Relaxed structures: MoSeS on HgI2

In the stack, the two sheets are strained by up to about 3% to share a cell.

The stack (Hg7I14Mo15S15Se15), relaxed in r2SCAN+rVV10:
66
Lattice="9.7336 0 0 1.785 13.8401 0 0 0 24.3393" pbc="T T F"
I 7.775 0.989 7.007
I 3.859 2.967 7.006
I 9.676 4.943 7.008
I 5.76 6.919 7.006
I 1.842 8.897 7.006
I 7.659 10.874 7.007
I 3.743 12.851 7.007
Hg 0 0 8.796
Hg 5.815 1.977 8.799
Hg 1.901 3.955 8.799
Hg 7.716 5.931 8.8
Hg 3.801 7.908 8.799
Hg 9.621 9.885 8.799
Hg 5.702 11.864 8.797
I 4.866 0.005 10.584
I 0.954 1.977 10.58
I 6.769 3.953 10.592
I 2.852 5.933 10.592
I 8.666 7.91 10.589
I 4.747 9.881 10.583
I 10.568 11.859 10.588
S 0.329 2.018 14.131
S 3.576 2.018 14.111
S 6.821 2.016 14.113
S 1.987 4.781 14.117
S 5.231 4.786 14.115
S 8.479 4.786 14.113
S 3.644 7.555 14.114
S 6.886 7.553 14.114
S 10.136 7.553 14.118
S 2.054 10.319 14.114
S 5.3 10.324 14.129
S 8.542 10.321 14.111
S 3.709 13.09 14.11
S 6.954 13.086 14.127
S 10.197 13.094 14.119
Mo 0.308 0.166 15.648
Mo 3.552 0.167 15.644
Mo 6.797 0.168 15.648
Mo 1.963 2.934 15.647
Mo 5.206 2.935 15.643
Mo 8.449 2.936 15.647
Mo 3.617 5.703 15.644
Mo 6.862 5.703 15.643
Mo 10.107 5.702 15.645
Mo 2.028 8.471 15.646
Mo 5.272 8.47 15.646
Mo 8.517 8.47 15.643
Mo 3.681 11.24 15.645
Mo 10.172 11.239 15.643
Mo 6.929 11.238 15.651
Se 0.331 2.017 17.348
Se 3.577 2.017 17.345
Se 6.82 2.018 17.346
Se 1.988 4.785 17.346
Se 5.232 4.785 17.344
Se 8.477 4.786 17.345
Se 3.642 7.552 17.345
Se 6.887 7.552 17.344
Se 10.131 7.553 17.345
Se 2.052 10.322 17.346
Se 5.296 10.321 17.349
Se 8.544 10.32 17.346
Se 3.708 13.089 17.345
Se 6.951 13.09 17.348
Se 10.197 13.088 17.346
